Relaxed point defects in Zr2CN4 (P-3m1)

Each is one defect in a periodic cell, named by the atoms that it adds and removes. Nearby atoms may have rearranged, and its site needn't be the most stable one. Unless it was free, the lattice is the bulk crystal's, which may come from another functional.

One interstitial N atom (C9N37Zr18, charge -1), loosely relaxed in r2SCAN+rVV10:
64
Lattice="5.3115 -3.0666 -8.0436 0 6.1332 -8.0436 5.3115 3.0666 8.0436" pbc="T T T"
N 4.88 3.311 -14.928
N 5.318 1.062 -12.974
N 7.046 4.059 -12.974
N 3.491 4.115 -12.863
Zr 5.304 1.054 -10.75
Zr 7.052 4.074 -10.754
Zr 3.522 4.1 -10.704
N 5.308 3.061 -9.264
C 7.053 0.007 -8.034
C 1.824 2.957 -8.017
C 5.319 3.059 -8.033
C 8.828 3.083 -8.033
C 3.664 6.138 -8.02
N 0.981 5.588 -7.363
N 3.498 0.024 -6.787
N 7.065 0.019 -6.806
N 1.849 2.877 -6.793
N 5.328 3.057 -6.806
N 8.82 3.068 -6.805
N 3.759 6.161 -6.797
N 7.041 6.155 -6.786
Zr 5.269 -1.032 -5.373
Zr 1.824 5.072 -5.404
Zr 8.834 5.14 -5.367
Zr 3.527 2.016 -5.323
Zr 7.069 2.051 -5.334
Zr 5.321 5.131 -5.322
N 5.3 1.022 -4.859
N 8.837 1.027 -4.876
N 3.566 4.068 -4.861
N 7.07 4.096 -4.856
N 1.735 1.02 -4.814
N 5.293 7.184 -4.811
N 5.301 -1.032 -3.173
N 1.782 5.098 -3.158
N 8.854 5.122 -3.168
N 3.514 2.032 -3.132
N 7.059 2.053 -3.148
N 5.308 5.134 -3.13
Zr 1.7 1.024 -2.65
Zr 5.291 1.018 -2.681
Zr 8.849 1.028 -2.672
Zr 3.541 4.089 -2.676
Zr 7.075 4.104 -2.679
Zr 5.269 7.212 -2.651
N 3.565 -0.015 -1.2
N 7.036 0.002 -1.2
N 1.733 3.062 -1.219
N 5.29 3.07 -1.202
N 8.826 3.098 -1.202
N 7.104 6.106 -1.198
N 3.525 6.161 -1.218
C 0.072 -0.037 -0.106
C 7.041 0.012 0.027
C 5.299 3.069 0.026
C 8.819 3.093 0.026
N 5.306 3.07 1.255
Zr 3.52 2.041 2.693
Zr 7.053 2.055 2.734
Zr 5.299 5.123 2.695
N 3.474 2.043 4.852
N 7.064 2.049 4.93
N 5.282 5.167 4.85
N 5.129 3.172 6.687

One interstitial N atom (C9N37Zr18, charge -3), loosely relaxed in r2SCAN+rVV10:
64
Lattice="5.3115 -3.0666 -8.0436 0 6.1332 -8.0436 5.3115 3.0666 8.0436" pbc="T T T"
N 5.287 3.057 -14.844
N 7.14 4.123 -12.987
N 5.313 1.009 -12.933
N 3.527 4.102 -12.933
Zr 5.299 1.007 -10.769
Zr 3.516 4.096 -10.771
Zr 7.1 4.107 -10.778
N 5.313 3.068 -9.245
C 6.819 0.096 -8.061
C 3.493 5.859 -8.063
C 3.585 0.017 -8.014
C 1.807 3.091 -8.011
C 5.293 3.059 -8.02
C 8.844 3.067 -8.032
C 7.07 6.131 -8.03
N 3.605 0.047 -6.786
N 6.757 0.139 -6.838
N 1.834 3.106 -6.782
N 5.278 3.055 -6.787
N 8.831 3.117 -6.807
N 3.491 5.783 -6.841
N 7.099 6.106 -6.804
Zr 5.324 -0.999 -5.314
Zr 7.062 2.039 -5.33
Zr 3.566 2.054 -5.282
Zr 1.794 5.108 -5.308
Zr 5.297 5.097 -5.328
Zr 8.843 5.102 -5.316
N 8.828 0.99 -4.973
N 5.26 7.159 -4.971
N 7.062 4.083 -4.856
N 1.836 1.06 -4.783
N 5.292 1.051 -4.76
N 3.553 4.062 -4.76
N 5.321 -1.017 -3.155
N 7.12 2.028 -3.171
N 1.781 5.116 -3.151
N 5.315 5.153 -3.168
N 8.834 5.102 -3.145
N 3.531 2.041 -3.042
Zr 8.864 1.002 -2.735
Zr 5.29 7.186 -2.737
Zr 1.752 1.017 -2.647
Zr 5.324 1.095 -2.573
Zr 3.599 4.074 -2.577
Zr 7.024 4.064 -2.575
N 3.492 -0.213 -1.244
N 7.047 0.02 -1.213
N 8.885 3.049 -1.198
N 1.552 3.126 -1.242
N 5.515 3.168 -1.228
N 3.543 6.088 -1.214
N 7.09 6.155 -1.195
C 0.017 0.009 0.018
C 5.057 2.918 0.043
N 3.919 2.269 0.231
N 5.745 3.321 1.206
Zr 3.604 2.086 2.267
Zr 7.021 2.121 2.602
Zr 5.353 5.019 2.606
N 7.049 2.049 4.833
N 5.302 5.078 4.833
N 3.546 2.052 4.98
N 5.367 3.092 6.833

One interstitial N atom (C9N37Zr18, charge +2, atomic moments summing to 0.7 μB), loosely relaxed in r2SCAN+rVV10:
64
Lattice="5.3115 -3.0666 -8.0436 0 6.1332 -8.0436 5.3115 3.0666 8.0436" pbc="T T T"
N 5.244 3.109 -14.886
N 5.33 1.032 -12.918
N 6.919 4.121 -12.856
N 3.446 4.179 -12.942
N 5.79 3.9 -12.043
Zr 5.348 1.064 -10.763
Zr 3.459 4.079 -10.731
Zr 7.248 3.98 -10.413
N 5.366 3.03 -9.258
C 5.335 3.027 -8.026
C 1.779 3.082 -8.045
C 3.517 6.096 -8.045
C 7.043 6.128 -8.015
N 3.488 0.057 -6.883
N 7.051 -0.039 -6.84
N 5.314 3.028 -6.8
N 8.875 3.03 -6.758
N 1.769 3.082 -6.815
N 3.373 6.174 -6.823
N 7.024 6.155 -6.791
Zr 5.135 -0.933 -5.662
Zr 3.525 2.025 -5.372
Zr 7.079 2.029 -5.365
Zr 1.807 5.035 -5.362
Zr 5.329 5.092 -5.347
Zr 8.862 5.158 -5.331
N 1.741 1.033 -4.874
N 5.295 0.966 -4.903
N 8.843 0.987 -4.856
N 3.564 4.051 -4.889
N 7.103 4.079 -4.889
N 5.23 7.15 -4.868
N 5.418 -1.123 -3.236
N 3.569 1.97 -3.185
N 7.059 2.021 -3.193
N 5.332 5.094 -3.176
N 8.845 5.13 -3.176
N 1.9 5.067 -3.148
Zr 1.746 1.034 -2.702
Zr 5.335 0.993 -2.708
Zr 8.842 1.016 -2.687
Zr 3.605 4.009 -2.681
Zr 7.089 4.08 -2.705
Zr 5.308 7.134 -2.68
N 1.82 3.021 -1.253
N 8.803 3.065 -1.291
N 3.663 -0.113 -1.223
N 7.071 -0.046 -1.203
N 5.329 3.001 -1.233
N 3.624 6.108 -1.167
N 7.097 6.145 -1.231
C 8.798 3.098 -0.072
C 10.567 0.006 -0.03
C 1.787 3.023 -0.029
C 5.286 3.021 -0.003
C 3.599 6.1 0.067
N 5.247 3.046 1.227
Zr 3.492 2.049 2.697
Zr 6.984 2.057 2.675
Zr 5.294 5.112 2.698
N 3.49 1.997 4.89
N 7.039 2.047 4.883
N 5.289 5.13 4.881
N 5.265 3.047 6.787

One interstitial N atom (C9N37Zr18, charge -2, atomic moments summing to 0.7 μB), loosely relaxed in r2SCAN+rVV10:
64
Lattice="5.3115 -3.0666 -8.0436 0 6.1332 -8.0436 5.3115 3.0666 8.0436" pbc="T T T"
N 5.249 3.042 -14.867
N 7.05 4.071 -12.959
N 5.295 1 -12.921
N 3.509 4.094 -12.921
Zr 7.065 4.086 -10.757
Zr 5.301 1.003 -10.745
Zr 3.513 4.096 -10.749
N 5.317 3.067 -9.246
C 3.587 0.007 -8.015
C 6.868 0.04 -8.032
C 1.799 3.102 -8.012
C 5.298 3.059 -8.019
C 8.845 3.087 -8.046
C 3.47 5.929 -8.034
C 7.089 6.122 -8.046
C 10.58 6.114 -8.048
N 3.611 0.029 -6.785
N 6.778 0.08 -6.81
N 1.821 3.12 -6.783
N 5.284 3.054 -6.788
N 8.829 3.106 -6.82
N 3.452 5.829 -6.813
N 7.09 6.106 -6.819
Zr 5.278 -1.001 -5.32
Zr 7.072 2.038 -5.349
Zr 3.562 2.052 -5.292
Zr 1.775 5.066 -5.314
Zr 5.305 5.104 -5.348
Zr 8.838 5.102 -5.324
N 8.858 0.986 -4.976
N 5.275 7.186 -4.977
N 7.063 4.081 -4.864
N 1.819 1.053 -4.799
N 5.301 1.051 -4.78
N 3.56 4.07 -4.781
N 7.134 2.03 -3.191
N 5.323 5.167 -3.189
N 5.301 -1.012 -3.144
N 3.529 2.038 -3.078
N 1.776 5.096 -3.142
N 8.842 5.103 -3.143
Zr 1.753 1.02 -2.655
Zr 8.859 0.988 -2.737
Zr 5.278 7.19 -2.74
Zr 5.326 1.09 -2.605
Zr 3.601 4.076 -2.606
Zr 7.032 4.07 -2.613
N 5.457 3.147 -1.298
N 3.489 -0.115 -1.215
N 7.088 0.002 -1.231
N 8.881 3.049 -1.198
N 1.638 3.073 -1.212
N 3.547 6.136 -1.231
N 7.089 6.158 -1.196
C 5.148 2.973 0.009
N 4.08 2.354 0.456
N 5.88 3.397 1.096
Zr 3.49 2.017 2.503
Zr 7.056 2.105 2.619
Zr 5.355 5.056 2.619
N 7.049 2.049 4.848
N 5.297 5.081 4.846
N 3.509 2.029 4.862
N 5.293 3.053 6.807

One interstitial Zr atom (C9N36Zr19, charge +3, atomic moments summing to 0.7 μB), loosely relaxed in r2SCAN+rVV10:
64
Lattice="5.3115 -3.0666 -8.0436 0 6.1332 -8.0436 5.3115 3.0666 8.0436" pbc="T T T"
N 5.322 1.17 -12.857
Zr 5.341 3.678 -12.103
N 3.622 2.419 -11.237
N 7.006 2.409 -11.208
Zr 5.309 1.043 -10.693
N 5.304 4.923 -10.509
Zr 3.319 4.116 -9.991
Zr 7.32 4.117 -9.98
N 5.254 2.584 -8.945
C 5.292 2.815 -7.754
N 10.59 5.431 -7.18
N 3.391 0.374 -7.029
N 7.238 0.369 -7.021
N 3.717 6.027 -6.768
N 6.933 6.039 -6.759
N 1.753 2.984 -6.705
N 8.866 2.99 -6.696
N 5.318 3.074 -6.548
Zr 5.303 -0.72 -6.283
Zr 1.825 5.052 -5.581
Zr 8.815 5.065 -5.568
N 3.792 -1.99 -5.487
N 6.845 -2 -5.501
Zr 3.553 2.01 -5.286
Zr 7.078 2.019 -5.292
Zr 5.312 5.096 -5.317
N 5.312 0.762 -4.879
N 1.762 0.965 -4.84
N 8.851 0.955 -4.834
N 3.469 4.099 -4.82
N 7.149 4.101 -4.824
N 5.311 7.203 -4.838
N 3.592 2.028 -3.179
N 7.021 2.027 -3.181
N 5.316 5.094 -3.171
Zr 5.307 7.154 -2.769
Zr 1.77 1.006 -2.715
Zr 5.309 0.966 -2.661
Zr 8.842 1.008 -2.714
Zr 3.507 4.123 -2.72
Zr 7.114 4.117 -2.727
N 1.795 3.125 -1.406
N 8.82 3.102 -1.412
N 5.304 3.026 -1.237
N 3.262 0.198 -1.11
N 7.312 0.21 -1.117
N 3.682 5.972 -1.1
N 6.942 5.988 -1.108
C 5.3 8.85 -0.293
C 1.878 3.293 -0.191
C 8.743 3.285 -0.198
C 5.306 3.037 -0.003
C 3.495 0.074 0.086
C 7.116 0.081 0.088
C 3.632 5.995 0.131
C 6.988 6 0.122
N 5.307 3.044 1.233
Zr 3.482 2.01 2.671
Zr 7.149 2.015 2.678
Zr 5.308 5.104 2.75
N 5.31 5.146 4.846
N 3.352 1.909 4.876
N 7.275 1.902 4.86
N 5.321 3.058 6.557

One interstitial C atom (C10N36Zr18, charge +4), loosely relaxed in r2SCAN+rVV10:
64
Lattice="5.3115 -3.0666 -8.0436 0 6.1332 -8.0436 5.3115 3.0666 8.0436" pbc="T T T"
N 5.21 3.137 -14.997
N 3.522 4.101 -12.898
N 5.694 1.453 -12.825
N 6.902 3.537 -12.818
C 6.493 2.379 -12.193
N 6.972 2.103 -10.962
Zr 3.539 4.088 -10.754
Zr 5.184 0.983 -10.442
Zr 7.055 4.217 -10.444
N 5.163 3.141 -9.176
C 5.215 3.118 -7.95
N 1.642 2.898 -6.922
N 3.619 6.324 -6.924
N 3.49 -0.016 -6.762
N 7.075 6.169 -6.762
N 7.062 -0.263 -6.704
N 5.273 3.088 -6.723
N 9.088 3.222 -6.713
Zr 2.001 4.973 -6.271
Zr 5.277 -1.063 -5.368
Zr 3.522 2.05 -5.356
Zr 5.304 5.117 -5.352
Zr 8.866 5.158 -5.366
Zr 7.059 2.047 -5.337
N 3.357 4.199 -4.998
N 1.73 1.044 -4.852
N 5.281 1.001 -4.884
N 8.867 1.014 -4.896
N 7.089 4.114 -4.885
N 5.272 7.177 -4.855
N 5.369 -1.033 -3.193
N 7.068 2.048 -3.188
N 3.517 2.113 -3.208
N 5.243 5.092 -3.205
N 8.889 5.062 -3.194
Zr 8.825 1.034 -2.713
Zr 1.725 1.055 -2.705
Zr 5.293 1.051 -2.718
Zr 7.049 4.091 -2.718
Zr 5.265 7.176 -2.712
Zr 3.532 4.099 -2.629
N 3.563 0.058 -1.331
N 7.045 6.093 -1.329
N 7.076 0.031 -1.178
N 5.243 3.099 -1.219
N 8.818 3.057 -1.178
N 1.734 3.014 -1.115
N 3.547 6.169 -1.118
C 3.608 0.149 -0.121
C 10.51 0.069 -0.137
C 6.988 6.001 -0.119
C 5.26 3.092 0.017
C 7.077 0.04 0.056
C 1.748 2.901 0.107
C 8.805 3.05 0.056
C 3.671 6.229 0.101
N 5.277 3.085 1.248
Zr 3.523 2.026 2.713
Zr 7.047 2.062 2.689
Zr 5.317 5.132 2.712
N 3.411 2.019 4.832
N 5.264 5.233 4.831
N 7.072 2.051 4.884
N 5.239 3.103 6.677

One interstitial C atom (C10N36Zr18, charge +3, atomic moments summing to 0.7 μB), loosely relaxed in r2SCAN+rVV10:
64
Lattice="5.3115 -3.0666 -8.0436 0 6.1332 -8.0436 5.3115 3.0666 8.0436" pbc="T T T"
N 5.191 3.151 -14.98
N 3.502 4.113 -12.895
N 5.622 1.446 -12.814
N 6.882 3.61 -12.81
C 6.498 2.382 -12.23
Zr 3.514 4.103 -10.737
Zr 5.198 1.008 -10.492
Zr 7.041 4.194 -10.49
N 5.176 3.131 -9.194
C 5.233 3.105 -7.967
N 1.693 2.873 -6.919
N 3.669 6.295 -6.923
N 3.488 -0.002 -6.771
N 7.062 6.168 -6.768
N 7.056 -0.262 -6.719
N 5.296 3.073 -6.741
N 9.087 3.227 -6.723
Zr 1.994 4.978 -6.181
Zr 5.266 -1.052 -5.357
Zr 5.308 5.117 -5.351
Zr 8.85 5.166 -5.358
Zr 3.525 2.04 -5.348
Zr 7.069 2.04 -5.337
N 3.408 4.167 -4.963
N 5.292 1.008 -4.88
N 8.874 1.008 -4.904
N 7.086 4.102 -4.882
N 1.724 1.05 -4.85
N 5.259 7.175 -4.85
N 5.336 -1.026 -3.179
N 7.075 2.045 -3.185
N 3.526 2.098 -3.199
N 5.256 5.09 -3.196
N 8.865 5.086 -3.184
N 1.7 5.15 -2.955
Zr 5.287 1.044 -2.706
Zr 8.832 1.033 -2.717
Zr 1.726 1.061 -2.704
Zr 7.052 4.097 -2.707
Zr 5.265 7.173 -2.705
Zr 3.542 4.086 -2.635
N 3.537 0.043 -1.33
N 7.043 6.11 -1.326
N 7.064 0.013 -1.183
N 5.259 3.086 -1.219
N 8.831 3.075 -1.186
N 1.735 3.023 -1.128
N 3.544 6.169 -1.128
C 3.602 0.11 -0.115
C 10.505 0.076 -0.119
C 7.018 6.021 -0.111
C 7.064 0.029 0.05
C 5.274 3.082 0.017
C 8.811 3.067 0.048
C 1.744 2.906 0.093
C 3.668 6.232 0.092
N 5.288 3.079 1.247
Zr 3.497 2 2.71
Zr 7.03 2.071 2.689
Zr 5.326 5.159 2.712
N 3.421 2.022 4.839
N 5.264 5.228 4.834
N 7.047 2.064 4.875
N 5.235 3.11 6.695

N in place of one Zr atom (C9N37Zr17, charge +1), loosely relaxed in r2SCAN+rVV10:
63
Lattice="5.3115 -3.0666 -8.0436 0 6.1332 -8.0436 5.3115 3.0666 8.0436" pbc="T T T"
N 5.316 2.73 -14.934
N 5.334 1.015 -12.877
N 3.439 4.034 -12.864
Zr 3.45 4.038 -10.802
Zr 5.337 1.021 -10.729
Zr 7.116 4.077 -10.583
N 5.39 3.084 -9.223
C 5.347 2.914 -8.005
C 7.04 6.11 -8.017
N 7.537 0.264 -7.01
N 3.259 0.173 -6.889
N 5.309 2.753 -6.784
N 8.881 3.047 -6.812
N 1.747 3.055 -6.814
N 7.05 6.12 -6.795
N 3.276 6.288 -6.781
Zr 3.523 1.947 -5.402
Zr 7.16 1.999 -5.43
Zr 1.686 5.129 -5.409
Zr 8.861 5.145 -5.36
Zr 5.31 5.106 -5.333
N 3.491 4.06 -4.971
N 6.737 -1.565 -4.862
N 5.54 0.488 -4.874
N 7.072 4.046 -4.913
N 5.26 7.167 -4.913
N 1.774 1.044 -4.829
N 8.896 1.048 -4.827
N 5.824 -0.718 -4.456
N 3.666 2.001 -3.281
N 1.8 5.244 -3.287
N 5.299 -1.023 -3.209
N 7.02 1.989 -3.227
N 5.296 5.101 -3.205
N 8.854 5.049 -3.14
Zr 3.522 4.084 -2.794
Zr 1.771 1.049 -2.682
Zr 8.867 1.038 -2.662
Zr 7.074 4.048 -2.715
Zr 5.266 7.177 -2.716
Zr 5.318 1.071 -2.526
N 1.84 3.108 -1.379
N 8.793 2.98 -1.278
N 7.024 -0.038 -1.205
N 3.579 0.057 -1.177
N 5.301 3.035 -1.22
N 3.513 6.138 -1.226
N 7.045 6.107 -1.233
C 2.022 3.214 -0.152
C 3.423 0.104 0.041
C 5.306 3.08 0.012
C 8.691 3.104 -0.047
C 3.546 6.122 0.007
C 7.051 6.114 -0.004
C 5.27 9.046 -0.048
N 5.313 3.111 1.236
Zr 3.539 2.136 2.622
Zr 7.112 2.03 2.678
Zr 5.348 5.128 2.687
N 3.465 2.021 4.823
N 7.032 2.067 4.898
N 5.317 5.117 4.879
N 5.224 3.069 6.765

N in place of one Zr atom (C9N37Zr17, charge -1), loosely relaxed in r2SCAN+rVV10:
63
Lattice="5.3115 -3.0666 -8.0436 0 6.1332 -8.0436 5.3115 3.0666 8.0436" pbc="T T T"
N 5.295 2.694 -14.945
N 5.313 1.043 -12.854
N 3.497 4.127 -12.894
N 7.112 4.12 -12.887
Zr 3.542 4.128 -10.81
Zr 7.077 4.116 -10.801
Zr 5.314 1.038 -10.715
N 5.347 2.88 -9.161
C 5.332 2.808 -7.949
N 3.097 0.27 -6.96
N 7.548 0.257 -6.974
N 1.752 3.072 -6.795
N 8.864 3.069 -6.794
N 5.315 2.757 -6.707
N 3.569 6.134 -6.741
N 7.027 6.134 -6.741
N 5.331 -0.628 -5.782
Zr 3.43 2.071 -5.427
Zr 7.19 2.084 -5.421
N 5.32 0.375 -5.253
Zr 5.315 5.148 -5.325
Zr 1.732 5.2 -5.347
Zr 8.901 5.203 -5.344
N 3.519 4.085 -4.911
N 7.113 4.093 -4.908
N 1.737 1.088 -4.819
N 8.869 1.079 -4.819
N 5.302 7.18 -4.841
N 3.713 1.951 -3.327
N 6.902 1.962 -3.321
N 1.797 5.11 -3.152
N 5.319 5.114 -3.188
N 8.844 5.122 -3.144
N 5.315 -0.941 -2.826
Zr 3.555 4.063 -2.751
Zr 1.776 1.063 -2.67
Zr 8.829 1.068 -2.677
Zr 7.075 4.066 -2.747
Zr 5.306 7.2 -2.67
Zr 5.304 1.01 -2.365
N 1.894 3.027 -1.339
N 8.713 3.028 -1.328
N 5.295 3.081 -1.183
N 3.61 6.129 -1.208
N 7.031 6.135 -1.211
N 3.402 0.221 -1.13
N 7.226 0.239 -1.126
C 2.058 3.169 -0.118
C 8.564 3.177 -0.108
C 5.313 9.051 -0.051
C 3.581 6.127 0.017
C 7.048 6.133 0.015
C 3.473 0.113 0.085
C 7.137 0.12 0.086
C 5.307 3.117 0.052
N 5.32 3.132 1.272
Zr 3.515 2.068 2.715
Zr 7.097 2.075 2.708
Zr 5.305 5.163 2.721
N 3.546 2.092 4.913
N 7.07 2.094 4.898
N 5.305 5.135 4.907
N 5.331 3.115 6.769

N in place of one Zr atom (C9N37Zr17, charge -3), loosely relaxed in r2SCAN+rVV10:
63
Lattice="5.3115 -3.0666 -8.0436 0 6.1332 -8.0436 5.3115 3.0666 8.0436" pbc="T T T"
N 5.33 2.662 -14.935
N 5.356 1.003 -12.857
N 3.485 4.067 -12.921
N 7.124 4.098 -12.895
Zr 3.567 4.123 -10.839
Zr 7.056 4.159 -10.823
Zr 5.345 1.012 -10.697
N 5.338 3.016 -9.225
C 1.816 3.024 -8.024
C 5.337 3.001 -8.004
C 7.093 6.093 -7.998
N 7.493 0.269 -6.917
N 1.836 3.021 -6.795
N 5.34 2.991 -6.768
N 8.86 3.058 -6.766
N 6.988 5.957 -6.786
N 3.566 6.12 -6.739
N 4.75 0.236 -5.944
Zr 7.158 2.036 -5.354
Zr 3.587 2.06 -5.287
Zr 5.342 5.112 -5.298
Zr 8.914 5.147 -5.34
Zr 1.775 5.183 -5.323
N 5.456 0.725 -5.076
N 1.832 1.026 -4.867
N 8.892 1.081 -4.78
N 3.556 4.128 -4.844
N 7.133 4.081 -4.845
N 5.307 7.169 -4.847
N 3.635 2.03 -3.18
N 7.035 2.02 -3.179
N 8.909 5.121 -3.166
N 1.794 5.141 -3.118
N 5.353 5.121 -3.144
N 5.288 -0.906 -2.939
Zr 1.808 1.043 -2.665
Zr 8.883 1.061 -2.665
Zr 3.557 4.117 -2.69
Zr 7.14 4.096 -2.713
Zr 5.328 7.188 -2.67
Zr 5.331 1.043 -2.496
N 8.945 3.1 -1.388
N 1.824 3.054 -1.281
N 7.196 0.1 -1.168
N 5.293 3.091 -1.171
N 3.652 6.103 -1.175
N 7.104 6.098 -1.21
N 3.484 0.229 -1.131
C 8.418 2.854 -0.281
C 1.985 3.188 -0.058
C 3.599 6.11 0.049
C 5.333 9.037 -0.035
C 3.517 0.108 0.084
C 5.228 3.14 0.057
N 7.86 2.602 0.737
N 5.166 3.178 1.275
Zr 7.104 2.019 2.687
Zr 3.501 2.073 2.726
Zr 5.366 5.111 2.726
N 3.561 2.072 4.918
N 7.09 2.073 4.942
N 5.377 5.1 4.874
N 5.339 3.115 6.787

N in place of one Zr atom (C9N37Zr17, charge -5), loosely relaxed in r2SCAN+rVV10:
63
Lattice="5.3115 -3.0666 -8.0436 0 6.1332 -8.0436 5.3115 3.0666 8.0436" pbc="T T T"
N 5.302 2.642 -14.917
N 5.338 0.958 -12.859
N 3.544 3.944 -12.865
N 7.092 4.118 -12.815
Zr 3.589 3.966 -10.803
Zr 5.31 0.954 -10.674
Zr 7.073 4.102 -10.736
N 5.291 5.09 -10.719
N 5.222 2.755 -9.314
C 5.155 3.332 -8.226
C 7.262 6.087 -7.922
N 5.071 3.914 -7.176
N 1.77 2.976 -6.808
N 8.88 3.011 -6.785
N 7.063 6.066 -6.706
N 3.481 6.255 -6.705
N 5.2 1.261 -6.275
Zr 5.313 5.152 -5.368
Zr 7.056 1.893 -5.327
Zr 3.521 2.12 -5.348
Zr 8.851 5.036 -5.323
Zr 1.724 5.224 -5.291
N 5.231 0.897 -4.895
N 1.813 0.974 -4.853
N 7 3.94 -4.91
N 3.517 4.169 -4.861
N 8.903 1.002 -4.788
N 5.356 7.175 -4.83
N 3.5 2.124 -3.169
N 8.81 4.949 -3.197
N 5.342 5.096 -3.15
N 7.068 1.909 -3.126
N 1.751 5.108 -3.125
Zr 5.226 0.986 -2.844
Zr 1.798 1.024 -2.651
Zr 7.064 3.976 -2.723
Zr 3.524 4.127 -2.691
Zr 5.374 7.147 -2.684
Zr 8.903 0.988 -2.646
N 8.924 3.015 -1.349
N 1.726 3.067 -1.251
N 5.342 3.09 -1.208
N 3.602 6.07 -1.194
N 7.115 6.06 -1.218
N 7.466 -0.038 -1.075
N 3.42 0.347 -1.096
C 8.568 2.862 -0.167
C 2.007 3.076 -0.043
C 5.309 3.094 0.024
C 7.103 6.049 0.01
C 3.584 6.071 0.035
C 5.346 9.002 -0.019
C 3.446 0.235 0.112
N 8.19 2.712 0.954
N 2.329 3.104 1.119
N 5.279 3.099 1.246
Zr 3.519 2.017 2.747
Zr 7.192 1.963 2.736
Zr 5.349 5.054 2.736
N 3.608 2.01 4.94
N 5.362 5.048 4.884
N 7.168 2.034 4.966
N 5.392 3.066 6.804

N in place of one Zr atom (C9N37Zr17, charge -7), loosely relaxed in r2SCAN+rVV10:
63
Lattice="5.3115 -3.0666 -8.0436 0 6.1332 -8.0436 5.3115 3.0666 8.0436" pbc="T T T"
N 5.374 2.726 -14.946
N 5.336 1.066 -12.881
N 3.507 4.071 -12.899
Zr 3.492 4.075 -10.799
Zr 7.119 4.225 -10.83
Zr 5.298 1.048 -10.731
N 5.244 5.059 -10.574
N 5.048 2.642 -9.074
C 8.873 3.16 -8.032
C 5.165 2.807 -7.888
C 3.241 6.144 -7.906
N 7.661 0.391 -7.037
N 3.285 0.235 -6.898
N 7.097 6.137 -6.863
N 8.793 3.175 -6.81
N 5.275 3.006 -6.669
N 3.448 6.175 -6.683
N 5.783 -0.764 -5.543
Zr 7.046 2.028 -5.32
Zr 5.166 5.032 -5.295
Zr 8.864 5.154 -5.338
Zr 3.777 1.847 -5.234
Zr 1.724 5.401 -5.247
N 6.7 -1.585 -4.919
N 5.514 0.444 -4.932
N 8.939 1.082 -4.872
N 3.331 3.969 -4.918
N 7.052 4.141 -4.904
N 5.36 7.105 -4.906
N 1.815 1.03 -4.841
N 7.189 2.075 -3.186
N 5.225 5.049 -3.164
N 8.828 5.072 -3.186
N 3.601 1.939 -3.014
N 1.703 5.225 -3.032
Zr 5.425 0.979 -2.784
Zr 3.447 4.046 -2.81
Zr 7.055 4.076 -2.77
Zr 5.295 7.121 -2.767
Zr 1.764 1.014 -2.692
Zr 8.932 1.065 -2.727
N 7.06 6.122 -1.383
N 7.343 0.121 -1.253
N 8.888 3.022 -1.269
N 1.746 3.056 -1.33
N 5.464 3.08 -1.209
N 3.633 6.21 -1.215
N 3.059 -0.041 -1.051
C 6.87 6.021 -0.16
C 2.048 3.26 -0.146
C 5.344 9.073 -0.052
C 7.226 0.066 -0.037
C 5.41 3.023 0.016
C 8.754 3.156 -0.048
N 6.702 5.927 1.029
N 5.354 2.959 1.239
Zr 3.526 2.033 2.716
Zr 7.132 2.042 2.698
Zr 5.387 5.15 2.725
N 7.026 2.052 4.848
N 3.644 2.118 4.867
N 5.372 5.171 4.865
N 5.312 3.125 6.77

N in place of one Zr atom (C9N37Zr17, charge -2, atomic moments summing to 0.7 μB), loosely relaxed in r2SCAN+rVV10:
63
Lattice="5.3115 -3.0666 -8.0436 0 6.1332 -8.0436 5.3115 3.0666 8.0436" pbc="T T T"
N 5.293 2.68 -14.928
N 3.469 4.085 -12.888
N 7.145 4.079 -12.879
N 5.31 1.028 -12.844
Zr 3.551 4.119 -10.822
Zr 7.076 4.11 -10.812
Zr 5.312 1.018 -10.702
N 5.328 2.91 -9.211
C 5.325 2.938 -7.992
N 3.009 0.248 -6.972
N 7.629 0.252 -6.984
N 5.32 2.978 -6.755
N 1.747 3.065 -6.796
N 8.866 3.063 -6.793
N 3.574 6.104 -6.741
N 7.024 6.105 -6.738
N 5.342 -0.394 -5.928
N 5.3 0.67 -5.413
Zr 3.439 2.038 -5.414
Zr 7.177 2.051 -5.408
Zr 5.315 5.12 -5.325
Zr 1.743 5.17 -5.337
Zr 8.887 5.172 -5.333
N 3.529 4.068 -4.888
N 7.098 4.073 -4.882
N 1.737 1.072 -4.8
N 8.869 1.067 -4.798
N 5.3 7.165 -4.832
N 3.708 1.943 -3.293
N 6.915 1.958 -3.284
N 5.313 5.101 -3.172
N 1.788 5.096 -3.14
N 8.848 5.105 -3.14
N 5.318 -0.943 -2.866
Zr 1.78 1.055 -2.661
Zr 8.829 1.057 -2.664
Zr 3.546 4.045 -2.744
Zr 7.078 4.056 -2.74
Zr 5.31 7.186 -2.666
Zr 5.308 0.992 -2.39
N 1.875 3.018 -1.331
N 8.745 3.027 -1.323
N 5.295 3.069 -1.164
N 3.608 6.12 -1.206
N 7.034 6.117 -1.21
N 3.417 0.206 -1.128
N 7.22 0.225 -1.12
C 2.089 3.16 -0.117
C 8.536 3.163 -0.109
C 3.582 6.121 0.019
C 7.045 6.122 0.016
C 5.313 9.043 -0.032
C 3.483 0.089 0.087
C 7.132 0.097 0.091
C 5.306 3.105 0.068
N 5.317 3.12 1.289
Zr 3.515 2.052 2.722
Zr 7.098 2.053 2.72
Zr 5.307 5.149 2.74
N 3.552 2.083 4.927
N 7.072 2.083 4.917
N 5.306 5.116 4.918
N 5.333 3.111 6.789
